Relaxed structures: amorphous SiO2/HfO2 with an oxide layer of 75% Ba and 25% Pr

Each slab has the added oxide between SiO2 below and HfO2 above. Learned potentials melted, quenched and relaxed it. DFT then relaxed only its middle, for up to 12 steps.

A slab (Ba6Hf24O105Pr2Si24), relaxed in r2SCAN:
161
Lattice="10.5 0 0 0 10.5 0 0 0 30" pbc="T T F"
O 2.688 8.373 5.416
O 8.114 7.74 5.514
O 5.634 8.903 5.456
O 8.917 5.226 5.749
O 0.233 7.231 5.738
O 9.83 2.774 5.961
O 2.514 5.866 6.086
Si 4.132 8.754 6.118
O 1.936 1.716 6.237
O 7.098 3.295 6.165
Si 9.237 6.753 6.176
Si 1.753 7.309 6.264
Si 7.04 8.724 6.26
O 4.581 2.198 6.426
O 4.945 4.82 6.407
Si 8.638 3.799 6.462
O 7.721 10.191 6.479
O 3.812 10.216 6.726
O 10.269 0.332 6.833
Si 0.407 1.832 6.788
Si 5.612 3.394 6.83
Si 3.354 1.25 6.938
Si 3.883 5.871 6.981
O 4.424 7.41 7.006
Si 8.854 0.055 7.592
O 9.16 6.843 7.799
O 6.888 8.104 7.782
O 1.863 7.658 7.883
O 8.757 3.938 8.089
O 0.353 2.418 8.326
O 8.46 1.379 8.442
O 5.71 3.415 8.434
O 3.043 1.366 8.506
O 3.432 5.638 8.537
O 9.001 9.326 8.636
Si 8.254 7.881 8.654
Si 9.342 2.672 8.92
Si 2.546 6.866 9.161
O 5.504 1.014 9.479
O 3.497 8.152 9.68
Si 3.889 1.077 9.841
Si 5.598 2.619 9.813
O 7.892 7.535 10.169
O 1.867 6.223 10.42
O 4.059 2.619 10.488
O 9.33 3 10.507
O 1.125 9.348 10.736
Si 2.645 9.024 10.795
O 3.438 10.487 10.873
O 6.578 3.108 10.96
O 8.141 5.376 11.372
Ba 5.16 6.758 11.595
Si 8.365 6.993 11.632
Si 8.987 4.036 11.728
O 9.924 7.204 11.994
O 3.166 8.236 12.135
O 10.43 4.542 12.294
Ba 2.595 3.832 12.466
Si 6.451 3.252 12.616
O 7.377 7.632 12.713
O 8.102 3.304 12.907
Ba 0.372 10.348 12.884
O 5.501 4.479 12.972
Si 0.046 6.064 12.996
O 1.623 6.258 13.23
O 5.907 1.898 13.286
Si 2.572 7.593 13.52
O 1.84 1.733 13.779
O 5.295 9.919 14.036
O 3.882 6.995 14.218
O 1.737 8.741 14.208
O 9.646 5.997 14.291
Si 5.5 0.93 14.55
Pr 7.243 8.912 14.832
O 4.11 1.454 15.234
Si 2.513 2.037 15.236
O 9.539 9.959 15.181
O 2.608 3.637 15.383
O 6.741 0.813 15.611
Ba 4.727 5.108 15.715
Ba 3.541 9.284 16.011
Ba 8.957 2.016 16.063
O 1.771 1.136 16.404
Pr 9.053 5.85 16.445
O 6.006 7.832 16.416
Si 9.975 9.127 16.519
O 7.3 4.358 16.609
O 8.7 8.095 16.644
O 0.778 8.153 16.693
O 10.11 10.175 17.797
O 0.049 2.749 18.195
O 5.33 5.885 18.225
O 5.068 9.84 18.212
O 5.355 2.588 18.314
O 0.041 5.897 18.264
O 2.595 6.013 18.342
Hf 6.477 7.85 18.348
O 7.884 2.391 18.405
O 2.324 9.548 18.438
Hf 1.343 0.97 18.47
O 2.567 2.684 18.486
O 7.819 6.195 18.476
O 7.59 9.64 18.48
Hf 6.629 4.263 18.576
Hf 1.386 7.665 18.579
Hf 6.417 0.843 18.77
Hf 1.322 4.306 18.831
O 10.336 7.972 19.773
Hf 9.086 9.664 19.842
Hf 4.009 2.618 19.914
Hf 9.252 2.573 19.896
Hf 4.057 6.051 19.857
Hf 9.179 6.155 19.942
O 5.085 7.861 19.853
Hf 3.863 9.618 19.864
O 10.379 0.839 19.986
O 5.149 4.324 20.165
O 10.406 4.33 20.245
O 2.582 0.853 20.257
O 5.106 0.851 20.262
O 7.887 4.332 20.257
O 2.602 7.799 20.317
O 7.826 0.846 20.38
O 2.622 4.389 20.382
O 7.9 7.867 20.374
O 3.752 2.608 22.009
O 9.003 2.6 22.011
O 3.758 6.1 22.009
O 9.007 6.103 22.008
O 3.757 9.598 22.011
O 9.006 9.6 22.01
O 1.227 2.601 22.206
O 6.477 2.601 22.205
O 1.233 6.103 22.2
O 6.482 6.102 22.208
O 1.23 9.602 22.206
O 6.48 9.6 22.202
Hf 2.343 0.852 22.495
Hf 7.594 0.852 22.495
Hf 2.346 4.352 22.493
Hf 7.594 4.351 22.494
Hf 2.349 7.852 22.494
Hf 7.599 7.851 22.496
Hf 5.006 2.602 23.592
Hf 10.257 2.6 23.595
Hf 5.011 6.101 23.594
Hf 10.264 6.101 23.59
Hf 5.014 9.6 23.593
Hf 10.261 9.599 23.594
O 6.157 0.85 24.018
O 0.907 0.85 24.022
O 3.717 0.857 23.963
O 8.966 0.852 23.968
O 6.156 4.35 24.019
O 0.907 4.352 24.016
O 3.714 4.354 23.969
O 8.967 4.354 23.965
O 0.914 7.85 24.017
O 3.722 7.851 23.969
O 6.163 7.853 24.02
O 8.973 7.853 23.968

A slab (Ba6Hf24O105Pr2Si24), relaxed in r2SCAN:
161
Lattice="10.5 0 0 0 10.5 0 0 0 30" pbc="T T F"
O 8.064 9.692 5.343
O 6.904 7.275 5.584
O 8.141 2.042 5.784
O 1.143 9.414 5.848
O 1.685 6.778 5.854
O 9.667 7.594 5.859
O 4.306 6.373 5.981
Si 8.178 8.204 6.048
O 1.596 1.596 6.162
O 2.412 4.269 6.222
Si 8.206 0.493 6.338
Si 0.683 7.931 6.382
O 10.346 3.455 6.537
Si 2.838 5.842 6.508
Si 5.647 7.048 6.636
Si 0.858 0.258 6.73
Si 1.409 3.101 6.795
O 9.749 0.4 6.852
Si 8.802 3.103 6.861
O 8.108 4.556 7.036
O 6.993 0.261 7.433
O 5.395 8.51 7.366
O 7.948 8.412 7.669
O 6.148 6.028 7.785
O 0.767 7.976 8.012
O 2.857 6.079 8.102
Si 6.639 9.309 8.101
O 8.52 2.298 8.257
O 1.36 10.481 8.253
O 1.627 2.932 8.382
Si 7.375 5.182 8.353
O 8.78 5.716 9.091
Si 0.899 9.18 9.103
O 6.852 3.969 9.287
Si 7.747 2.637 9.639
Si 2.614 5.64 9.596
O 6.123 9.382 9.594
O 3.898 1.701 9.653
Si 2.607 2.699 9.682
O 9.986 9.611 9.825
O 3.254 4.2 9.883
O 6.579 1.602 9.998
O 1.198 6.064 10.271
O 7.1 6.996 10.275
O 1.857 8.701 10.327
Si 8.552 6.406 10.555
O 3.441 6.699 10.563
Si 5.148 1.574 10.737
O 8.753 2.84 10.87
O 1.759 2.306 10.999
Si 1.939 7.274 11.166
O 9.509 7.534 11.203
Si 6.167 9.352 11.227
Pr 5.502 5.95 11.32
Si 9.337 9.192 11.297
O 5.17 0.168 11.539
O 7.759 9.595 11.518
O 8.378 5.261 11.729
O 4.979 2.843 11.753
O 5.509 8.154 12.079
Si 9.068 3.818 12.172
O 0.197 4.061 12.202
Si 1.444 3.049 12.458
O 10.129 9.738 12.541
O 1.871 7.404 12.709
O 2.794 3.943 12.818
Ba 2.26 10.135 12.797
Si 4.375 3.569 13.115
O 5.192 4.938 13.342
O 8.532 3.288 13.547
O 1.21 1.984 13.602
O 4.486 2.638 14.39
O 4.186 0.045 14.542
Ba 9.328 0.849 14.519
Ba 10.367 7.3 14.723
Ba 4.963 7.4 14.945
O 1.118 9.353 14.997
Si 5.103 1.237 15.137
O 6.688 1.293 15.064
O 7.47 6.876 15.542
Ba 7.01 4.005 15.729
Ba 1.958 3.672 16.03
Pr 2.497 10.422 16.361
O 0.35 1.628 16.556
O 4.514 1.553 16.641
O 0.028 5.237 16.599
O 4.842 5.26 16.553
O 3.971 8.694 16.744
Si 7.801 7.301 17.043
O 9.016 8.395 17.081
O 8.264 6.06 18.033
O 6.506 7.668 18.032
O 3.526 3.361 18.328
Hf 10.338 1.722 18.435
O 6.135 3.422 18.39
O 1.002 10.31 18.383
O 3.577 0.042 18.528
O 0.961 3.493 18.456
Hf 4.668 5.011 18.474
Hf 10.145 5.133 18.538
O 6.066 10.435 18.488
O 3.776 6.852 18.606
O 0.657 7.039 18.618
Hf 4.669 8.738 18.568
Hf 4.864 1.68 18.688
O 8.905 3.18 18.664
Hf 10.141 8.847 18.779
O 8.982 0.274 18.971
Hf 2.258 3.436 20.024
Hf 7.416 3.617 19.95
Hf 7.406 6.85 19.953
Hf 2.243 6.877 19.991
O 8.592 8.477 19.992
Hf 7.326 10.247 19.977
Hf 2.253 10.452 20.057
O 3.34 5.104 20.219
O 6.048 5.26 20.221
O 3.299 8.69 20.176
O 3.489 1.735 20.29
O 8.632 5.25 20.28
O 0.829 1.653 20.357
O 6.422 1.697 20.363
O 0.843 5.164 20.408
O 6.07 8.595 20.44
O 0.8 8.801 20.497
O 1.982 3.436 22.095
O 7.237 3.432 22.103
O 1.986 6.931 22.094
O 7.237 6.926 22.099
O 1.982 10.429 22.094
O 7.231 10.435 22.101
O 4.707 3.432 22.288
O 9.958 3.436 22.299
O 4.71 6.932 22.296
O 9.958 6.935 22.291
O 4.706 10.434 22.296
O 9.951 10.432 22.286
Hf 0.567 1.682 22.574
Hf 5.822 1.684 22.586
Hf 0.573 5.186 22.58
Hf 5.824 5.181 22.582
Hf 0.571 8.685 22.576
Hf 5.82 8.683 22.582
Hf 3.234 3.431 23.678
Hf 8.485 3.433 23.689
Hf 3.234 6.931 23.682
Hf 8.487 6.932 23.684
Hf 3.231 10.431 23.681
Hf 8.485 10.431 23.683
O 1.935 1.682 24.047
O 4.376 1.686 24.107
O 7.188 1.686 24.062
O 9.63 1.677 24.102
O 1.936 5.187 24.057
O 4.378 5.178 24.102
O 7.188 5.182 24.061
O 9.632 5.187 24.107
O 1.938 8.684 24.051
O 4.38 8.681 24.107
O 7.191 8.681 24.053
O 9.633 8.684 24.104

A slab (Ba6Hf24O105Pr2Si24), relaxed in r2SCAN:
161
Lattice="10.5 0 0 0 10.5 0 0 0 30" pbc="T T F"
O 3.106 8.949 5.358
O 0.48 10.253 5.387
O 5.95 8.423 5.51
O 4.925 0.256 5.839
O 8.492 9.428 5.946
Si 4.584 9.181 6.036
O 8.967 1.576 6.088
Si 1.683 9.349 6.081
O 7.892 6.78 6.184
Si 9.61 0.079 6.266
Si 7.364 8.308 6.354
O 0.907 7.991 6.475
O 6.48 2.259 6.602
O 8.209 4.13 6.778
O 10.202 5.732 6.897
Si 5.309 1.259 7.043
Si 8.014 2.541 7.01
Si 8.597 5.654 7.128
O 3.987 2.076 7.412
O 2.145 10.183 7.393
Si 0.682 6.831 7.553
O 4.511 8.769 7.63
O 10.131 0.107 7.823
O 2.105 6.207 7.925
O 7.072 8.589 7.937
O 5.833 0.377 8.306
Si 1.116 0.447 8.386
O 1.533 2.036 8.371
O 8.243 2.182 8.582
Si 3.064 2.583 8.61
Si 5.747 9.278 8.576
O 3.358 4.165 8.677
O 8.265 6.064 8.678
O 0.012 7.313 8.958
Si 2.675 5.5 9.245
O 9.879 3.682 9.811
Si 9.083 6.999 9.751
O 1.338 10.308 9.83
Si 8.658 2.67 10.035
O 3.603 2.072 10.08
O 1.43 5.012 10.133
O 5.695 8.847 10.117
O 3.388 6.554 10.228
O 8.312 8.366 10.297
O 7.271 3.387 10.443
Si 0.553 3.938 10.884
O 9.228 6.196 11.14
O 9.238 1.682 11.222
Si 6.936 8.597 11.155
O 1.421 2.628 11.272
Si 1.687 10.033 11.352
Si 2.966 2.133 11.597
Si 2.847 7.016 11.718
O 2.28 8.579 11.658
Si 6.734 3.671 11.918
O 5.566 4.797 11.852
O 2.807 0.522 11.976
O 6.712 7.276 12.066
O 6.816 9.934 12.117
O 0.297 10.265 12.173
O 10.396 4.352 12.303
O 1.769 6.236 12.532
O 4.252 7.12 12.54
Si 9.997 1.15 12.618
O 6.508 2.182 12.588
Si 9.151 5.405 12.57
Si 5.614 6.214 12.727
O 3.582 2.866 12.844
O 7.92 4.345 12.769
Si 7.072 0.707 13.148
O 8.676 0.66 13.441
O 0.342 1.866 13.773
O 9.2 6.229 13.922
Ba 4.387 9.565 13.95
Ba 0.167 8.212 14.064
Ba 1.652 4.33 14.227
O 5.859 5.873 14.239
O 6.417 0.536 14.611
Ba 5.18 3.011 15.227
O 1.377 6.549 15.367
O 3.651 0.707 15.762
Pr 1.541 1.221 15.975
Ba 8.709 1.864 16.008
O 4.047 8.109 15.95
Ba 7.317 6.367 16.106
O 0.307 9.794 16.186
O 3.721 4.819 16.425
O 0.672 3.314 16.591
O 7.144 3.744 16.577
Hf 2.813 6.697 16.562
Pr 4.09 9.6 17.753
O 2.023 8.095 17.91
O 9.091 8.108 18.047
O 6.076 8.151 18.048
O 1.886 0.298 18.129
O 6.161 0.32 18.123
O 9.144 0.209 18.221
O 9.167 5.373 18.224
Hf 0.34 9.345 18.217
O 9.117 2.891 18.282
O 5.779 5.528 18.272
O 2.087 5.566 18.265
Hf 0.373 4.076 18.445
Hf 3.943 4.383 18.418
Hf 7.367 4.049 18.593
O 2.577 2.957 18.685
O 5.37 2.982 18.654
Hf 7.554 9.329 18.69
O 3.947 7.919 19.71
Hf 2.049 1.399 19.804
Hf 5.835 1.399 19.783
Hf 9.209 1.527 19.807
Hf 9.223 6.731 19.756
Hf 2.146 6.917 19.803
Hf 5.723 6.894 19.752
O 0.416 2.674 19.946
O 0.404 7.976 19.866
O 3.955 0.534 20.105
O 7.451 2.626 20.066
O 0.392 0.126 20.21
O 0.425 5.432 20.234
O 3.925 5.384 20.218
O 7.468 5.411 20.236
O 7.511 7.947 20.152
O 7.489 0.119 20.304
O 2.193 1.331 21.903
O 5.694 1.331 21.907
O 9.194 1.332 21.906
O 2.195 6.583 21.912
O 5.694 6.579 21.909
O 9.198 6.583 21.909
O 2.198 4.056 22.102
O 5.697 4.052 22.103
O 9.197 4.056 22.106
O 2.197 9.304 22.105
O 5.698 9.302 22.101
O 9.196 9.304 22.103
Hf 0.447 5.171 22.394
Hf 3.947 5.169 22.392
Hf 7.447 5.168 22.391
Hf 0.446 10.419 22.387
Hf 3.948 10.417 22.387
Hf 7.448 10.418 22.39
Hf 2.197 2.58 23.489
Hf 5.696 2.58 23.492
Hf 9.197 2.58 23.492
Hf 2.196 7.833 23.497
Hf 5.696 7.831 23.493
Hf 9.196 7.832 23.494
O 0.446 1.286 23.859
O 3.946 1.285 23.857
O 7.447 1.284 23.864
O 0.449 3.726 23.916
O 3.946 3.726 23.917
O 7.445 3.726 23.918
O 0.446 6.537 23.868
O 3.948 6.535 23.865
O 7.447 6.536 23.863
O 0.446 8.979 23.916
O 3.948 8.978 23.917
O 7.445 8.977 23.917

A slab (Ba6Hf24O105Pr2Si24), relaxed in r2SCAN:
161
Lattice="10.5 0 0 0 10.5 0 0 0 30" pbc="T T F"
O 5.563 3.87 5.396
O 8.309 4.967 5.41
O 2.836 3.386 5.63
O 0.028 6.51 5.669
O 0.514 9.245 5.785
O 0.252 3.848 5.893
O 1.137 1.319 6.088
Si 7.028 4.199 6.098
Si 9.777 5.136 6.132
O 6.629 0.207 6.29
O 9.182 0.542 6.309
O 7.637 2.713 6.306
Si 4.324 3.213 6.272
O 4.456 1.588 6.401
Si 1.472 2.885 6.366
O 4.326 9.26 6.449
Si 0.607 7.782 6.5
Si 0.201 0.11 6.621
Si 5.103 0.162 6.842
Si 7.81 1.194 6.806
O 2.194 7.564 6.818
O 6.644 5.121 7.393
Si 3.623 8.075 7.388
O 4.559 6.758 7.602
O 4.365 4.037 7.695
O 9.522 5.233 7.719
O 10.154 7.907 7.823
O 1.792 2.909 7.958
Si 5.218 5.362 8.161
O 0.399 10.289 8.242
O 5.194 0.178 8.45
O 7.838 1.337 8.408
O 3.38 8.829 8.814
Si 10.381 8.952 9.055
Si 9.395 4.907 9.315
Si 1.639 3.333 9.553
O 8.281 3.672 9.619
O 0.335 4.247 9.711
Si 7.921 2.125 9.768
O 5.23 5.425 9.794
Si 5.433 0.56 9.969
O 2.988 4.12 9.981
O 1.046 8.478 10.044
O 9.092 9.28 9.986
O 2.89 6.685 10.199
Si 2.663 8.314 10.197
O 6.427 1.836 10.299
O 8.904 6.066 10.255
Si 3.744 5.402 10.547
O 5.9 9.618 10.556
O 8.931 1.322 10.72
O 1.558 2.229 10.808
O 4.263 1.151 10.932
Si 8.94 10.282 11.24
O 3.198 8.983 11.504
Ba 7.178 5.578 11.92
O 4.106 5.29 12.139
Si 6.162 9.297 12.121
O 7.711 9.898 12.24
O 10.173 10.333 12.288
Si 1.801 2.474 12.409
Si 4.639 1.29 12.508
O 1.887 4.064 12.7
O 6.255 7.848 12.743
O 5.185 10.323 13.013
O 3.167 1.752 13.073
O 5.794 2.312 13.089
Si 2.937 5.169 13.31
O 8.485 1.801 13.439
O 0.64 1.895 13.389
Si 9.854 0.895 13.529
O 2.214 6.548 13.71
Ba 2.295 9.198 13.702
Si 7.103 2.348 14.132
O 7.303 3.909 14.527
O 3.458 4.604 14.736
O 9.825 10.456 14.811
Ba 7.542 8.824 15.107
O 9.784 5.659 15.155
O 6.743 1.428 15.43
O 5.039 8.684 15.717
Pr 1.361 5.72 15.834
O 2.777 0.211 15.941
Hf 8.325 4.878 16.087
O 7.237 6.461 16.089
Ba 3.613 2.507 16.218
Ba 4.878 6.193 16.292
O 1.006 3.513 16.561
Ba 0.262 0.761 16.914
O 8.729 2.908 16.943
O 2.494 7.884 16.969
Hf 3.973 9.553 17.005
Hf 7.069 1.816 17.406
O 5.85 3.386 17.631
O 5.248 0.661 17.666
O 10.094 8.732 17.698
O 9.003 5.2 18.156
O 8.256 0.245 18.343
Hf 0.052 3.759 18.285
O 1.276 5.58 18.283
Hf 1.376 8.193 18.578
O 4.891 5.495 18.731
O 1.978 10.121 18.695
O 4.93 8.972 18.786
O 1.483 2.538 19.1
Hf 8.916 8.863 19.304
O 9.438 2.595 19.523
Hf 5.32 3.754 19.584
O 7.574 7.384 19.601
O 6.656 1.964 19.669
Hf 5.292 0.257 19.759
O 4.022 1.971 19.774
O 2.663 7.357 19.931
O 10.227 7.385 19.904
Hf 8.726 5.801 20.031
Hf 2.235 1.049 20.112
Pr 5.201 7.19 20.143
Hf 8.481 1.17 20.239
Hf 1.888 5.586 20.186
O 10.05 10.164 20.439
O 6.948 4.718 20.559
O 0.011 4.77 20.581
O 7.048 9.946 20.603
O 3.516 4.553 20.653
O 3.598 10.095 20.719
O 1.722 0.74 22.255
O 5.227 0.737 22.254
O 8.726 0.741 22.255
O 1.731 5.99 22.268
O 5.23 5.989 22.268
O 8.733 5.994 22.274
O 1.726 3.463 22.459
O 5.229 3.462 22.457
O 8.729 3.466 22.463
O 1.731 8.71 22.452
O 5.229 8.708 22.453
O 8.73 8.713 22.46
Hf 3.479 4.578 22.748
Hf 3.48 9.826 22.734
Hf 6.978 9.826 22.738
Hf 10.481 9.828 22.736
Hf 6.979 4.58 22.753
Hf 10.479 4.581 22.756
Hf 1.726 1.988 23.843
Hf 5.227 1.988 23.841
Hf 8.726 1.988 23.844
Hf 1.732 7.244 23.85
Hf 5.23 7.242 23.851
Hf 8.732 7.245 23.857
O 3.477 0.695 24.206
O 6.976 0.694 24.211
O 10.474 0.693 24.212
O 3.482 5.947 24.223
O 6.98 5.947 24.228
O 10.487 5.947 24.231
O 3.477 3.136 24.272
O 6.976 3.135 24.276
O 10.476 3.135 24.277
O 3.48 8.392 24.271
O 6.978 8.39 24.272
O 10.484 8.391 24.27

A slab (Ba6Hf24O105Pr2Si24), relaxed in r2SCAN:
161
Lattice="10.5 0 0 0 10.5 0 0 0 30" pbc="T T F"
O 8.124 0.929 5.386
O 7.974 6.078 5.53
O 9.106 3.44 5.587
O 7.489 8.835 5.603
O 5.513 0.102 5.699
O 0.269 1.223 5.658
Si 9.298 1.867 6.024
Si 7.098 10.354 6.048
O 2.879 0.58 6.199
O 4.642 2.486 6.291
Si 8.251 4.642 6.309
O 5.643 7.14 6.323
Si 7.268 7.373 6.284
O 6.774 4.021 6.509
O 4.247 4.987 6.546
O 1.047 9.253 6.463
Si 1.318 0.357 6.579
Si 4.408 0.924 6.583
O 2.831 7.26 6.642
Si 5.257 3.793 6.978
Si 4.265 6.544 6.966
Si 1.547 7.996 7.369
O 9.171 1.807 7.645
O 7.22 0.104 7.66
O 9.016 5.047 7.698
O 0.276 7.023 7.652
O 8.074 7.434 7.717
O 1.049 0.831 8.116
O 4.71 0.629 8.173
Si 9.333 6.546 8.272
O 5.75 8.758 8.476
O 5.366 3.629 8.59
O 4.401 6.579 8.588
Si 6.03 10.327 8.714
Si 10.263 1.562 8.797
O 2.059 8.61 8.777
O 2.837 3.448 9.15
O 0.175 3 9.408
Si 5.019 7.719 9.572
O 9.533 0.661 9.911
Si 4.381 3.549 9.883
O 9.557 6.496 9.859
Si 1.544 3.501 10.13
O 6.294 0.114 10.252
Si 2.271 8.762 10.351
O 1.172 5.02 10.535
O 3.881 8.516 10.485
O 5.914 6.907 10.655
O 5.169 2.399 10.776
O 4.335 4.836 10.852
Si 0.336 6.35 10.909
O 1.867 10.222 10.915
O 1.305 7.613 10.977
Ba 8.14 4.337 11.116
O 1.902 2.431 11.279
Si 6.116 1.218 11.443
Si 9.063 0.549 11.481
O 7.765 1.683 11.636
Si 5.223 5.879 11.829
Si 1.546 0.974 11.932
O 8.7 9.671 12.098
O 9.974 6.124 12.249
O 10.428 1.115 12.27
O 6.383 5.052 12.556
O 5.598 0.729 12.849
O 4.311 6.722 12.821
O 2.366 0.819 13.272
O 1.274 4.62 13.456
O 9.166 4.016 13.612
Si 10.276 5.172 13.606
O 2.003 8.426 13.658
Pr 3.884 9.571 13.823
Ba 9.996 9.023 14.216
Pr 2.623 6.369 14.416
Ba 7.491 2.226 14.622
O 10.306 6.307 14.79
Ba 1.215 2.441 14.899
O 4.204 7.921 15.498
O 7.375 8.993 15.467
O 9.564 0.994 15.596
Ba 6.505 6.436 15.87
O 4.257 5.232 16.133
O 3.067 10.299 16.138
O 1.714 4.757 16.343
O 5.893 0.627 16.381
O 3.512 2.74 16.507
O 8.819 5.046 16.603
O 1.548 7.521 16.561
Si 6.733 9.735 16.703
Si 3.204 4.322 16.894
Hf 0.08 6.064 16.854
Hf 3.175 8.425 17.063
Hf 4.146 1.038 17.283
Hf 9.633 1.267 17.512
O 0.816 2.325 17.529
O 5.711 8.754 17.54
O 8.037 2.5 17.693
O 9.562 7.461 17.897
O 7.858 10.179 17.858
Hf 8.528 4.285 18.406
O 3.037 4.356 18.545
O 6.807 5.288 18.501
O 10.484 4.929 18.616
O 10.383 10.202 18.618
O 3.567 9.857 18.659
O 3.639 7.177 18.77
Hf 8.821 8.835 19.01
O 4.521 1.677 19.153
Hf 1.167 3.434 19.262
Hf 5.167 8.431 19.497
O 9.845 2.264 19.682
O 7.183 7.819 19.693
Hf 3.592 5.575 20.247
O 1.867 1.806 20.267
Ba 6.878 1.896 20.283
Hf 3.394 0.487 20.387
Hf 6.799 5.867 20.415
Hf 0.169 0.547 20.458
O 8.308 4.531 20.578
O 5.226 4.463 20.776
O 1.913 4.601 20.821
O 5.052 6.965 20.81
O 8.97 9.846 20.798
O 5.151 9.915 20.831
O 1.76 9.81 20.862
O 10.487 0.545 22.51
O 3.487 0.552 22.506
O 6.987 0.552 22.508
O 3.488 5.803 22.511
O 6.987 5.804 22.514
O 10.491 5.794 22.514
O 3.488 3.277 22.707
O 6.991 3.278 22.702
O 10.489 3.269 22.704
O 3.489 8.525 22.709
O 6.987 8.525 22.707
O 10.488 8.518 22.695
Hf 1.738 4.39 22.996
Hf 5.239 4.394 22.992
Hf 8.742 4.392 22.995
Hf 1.737 9.639 22.988
Hf 5.237 9.642 22.994
Hf 8.739 9.641 22.989
Hf 3.487 1.804 24.092
Hf 6.988 1.808 24.091
Hf 10.487 1.801 24.095
Hf 3.487 7.054 24.098
Hf 6.987 7.057 24.098
Hf 10.488 7.056 24.093
O 1.736 0.509 24.46
O 5.235 0.514 24.463
O 8.737 0.511 24.462
O 1.736 2.951 24.524
O 5.24 2.954 24.516
O 8.738 2.953 24.521
O 1.74 5.761 24.468
O 5.236 5.763 24.466
O 8.738 5.763 24.466
O 1.733 8.204 24.519
O 5.238 8.205 24.526
O 8.742 8.206 24.518

A slab (Ba6Hf24O105Pr2Si24), relaxed in r2SCAN:
161
Lattice="10.5 0 0 0 10.5 0 0 0 30" pbc="T T F"
O 7.371 4.934 5.505
O 4.651 5.591 5.477
O 9.384 2.866 5.747
O 2.756 3.813 5.713
O 6.246 7.569 5.692
O 1.428 1.684 5.752
O 9.777 0.232 6.016
Si 6.162 5.963 5.994
O 4.251 1.66 6.179
Si 10.389 1.69 6.321
Si 8.045 3.649 6.333
Si 3.29 5.213 6.296
O 2.093 6.323 6.308
O 6.211 10.37 6.318
Si 2.782 2.344 6.401
O 6.855 2.518 6.357
O 8.3 8.687 6.465
Si 6.706 8.83 6.638
O 0.492 8.458 6.655
Si 5.757 1.38 6.792
Si 9.676 9.382 6.9
Si 1.117 7.121 7.346
O 6.214 5.723 7.599
O 8.59 4.231 7.773
O 3.717 4.89 7.826
O 10.267 6.33 7.832
O 10.495 1.789 7.952
O 2.528 2.356 8.02
O 6.161 8.542 8.134
O 5.701 1.542 8.405
O 9.468 9.701 8.471
O 0.676 4.146 8.637
Si 9.78 4.975 8.599
Si 5.046 5.304 8.631
O 2.06 7.514 8.618
Si 1.121 2.605 8.794
O 5.586 3.99 9.462
O 4.089 8.904 9.508
Si 5.614 8.036 9.612
Si 5.333 2.376 9.733
O 4.876 6.505 9.676
O 7.257 7.187 9.778
Si 2.59 8.44 9.79
O 1.433 9.618 9.808
Si 10.308 9.445 9.889
O 9.242 5.428 10.053
O 9.909 7.916 10.249
O 3.887 2.301 10.427
O 1.364 2.531 10.399
Si 8.662 6.926 10.416
O 6.301 1.863 10.9
O 3.052 4.712 11.127
O 2.398 7.495 11.119
O 5.795 8.505 11.199
O 9.954 10.262 11.245
Si 2.698 3.046 11.261
O 8.245 3.349 11.7
Ba 6.229 5.041 11.875
Si 2.844 6.146 11.948
O 8.44 6.712 12.032
Si 7.37 2.095 12.092
O 7.98 0.663 12.457
O 4.313 6.689 12.557
Si 5.153 8.175 12.651
O 2.555 2.666 12.783
Si 9.351 10.394 12.758
Ba 10.075 4.632 12.858
O 1.773 5.934 13.097
O 4.261 9.29 13.315
Si 8.096 7.504 13.444
O 8.943 8.911 13.417
O 6.495 2.483 13.465
O 6.489 7.711 13.514
O 10.335 0.537 13.867
Ba 1.827 8.427 14.018
Ba 4.193 1.186 14.27
O 8.88 2.856 14.49
O 8.549 6.407 14.493
Si 7.422 2.261 14.906
O 7.468 0.728 15.35
Hf 0.253 2.207 15.311
O 2.181 2.203 15.815
O 0.082 7.865 15.867
O 6.539 3.13 15.975
O 2.86 7.201 16.147
O 1.628 10.013 16.083
Pr 9.3 9.808 16.22
O 10.428 3.94 16.309
Ba 2.647 4.728 16.67
Pr 9.22 6.236 16.752
O 10.19 1.412 16.938
O 4.448 1.17 17.145
Hf 1.591 8.055 17.321
Hf 2.463 0.697 17.41
O 8.152 8.307 17.477
Hf 5.887 2.37 17.742
O 0.852 6.166 17.901
O 7.869 1.822 18.234
Hf 9.667 3.031 18.203
O 4.699 3.903 18.264
O 10.455 9.213 18.326
O 2.84 9.453 18.268
O 8.486 4.651 18.465
O 0.983 3.744 19.001
O 1.388 1.004 19.136
Hf 8.614 8.681 19.425
O 1.897 7.641 19.691
O 7.138 7.303 19.779
O 5.963 2.238 19.887
Hf 1.004 5.851 19.933
O 9.688 7.047 19.89
Ba 4.607 8.194 19.965
Hf 1.256 9.546 20.004
O 9.621 2.207 20.099
Hf 8.114 5.677 20.247
O 7.147 10.054 20.162
Hf 7.747 1.402 20.266
Hf 4.551 3.77 20.266
Hf 1.251 2.438 20.543
O 3.167 2.422 20.576
O 2.878 5.042 20.627
O 6.345 4.768 20.768
O 9.96 4.794 20.845
O 9.873 9.896 20.761
O 2.946 9.962 20.877
O 1.154 0.994 22.386
O 4.649 0.993 22.38
O 8.158 0.996 22.378
O 1.155 6.243 22.382
O 4.652 6.244 22.382
O 8.155 6.247 22.38
O 1.153 3.721 22.576
O 4.65 3.722 22.571
O 8.152 3.724 22.572
O 1.155 8.97 22.574
O 4.651 8.972 22.578
O 8.155 8.976 22.574
Hf 2.901 4.842 22.867
Hf 6.401 4.841 22.865
Hf 9.902 4.841 22.865
Hf 2.902 10.09 22.871
Hf 6.402 10.089 22.865
Hf 9.906 10.092 22.866
Hf 1.152 2.257 23.967
Hf 4.651 2.256 23.961
Hf 8.152 2.255 23.96
Hf 1.153 7.506 23.965
Hf 4.652 7.505 23.966
Hf 8.154 7.508 23.962
O 2.903 0.967 24.34
O 6.403 0.966 24.331
O 9.903 0.966 24.337
O 2.902 6.216 24.337
O 6.404 6.216 24.334
O 9.903 6.218 24.334
O 2.902 3.408 24.393
O 6.399 3.405 24.387
O 9.9 3.407 24.391
O 2.901 8.657 24.398
O 6.403 8.657 24.391
O 9.903 8.659 24.391
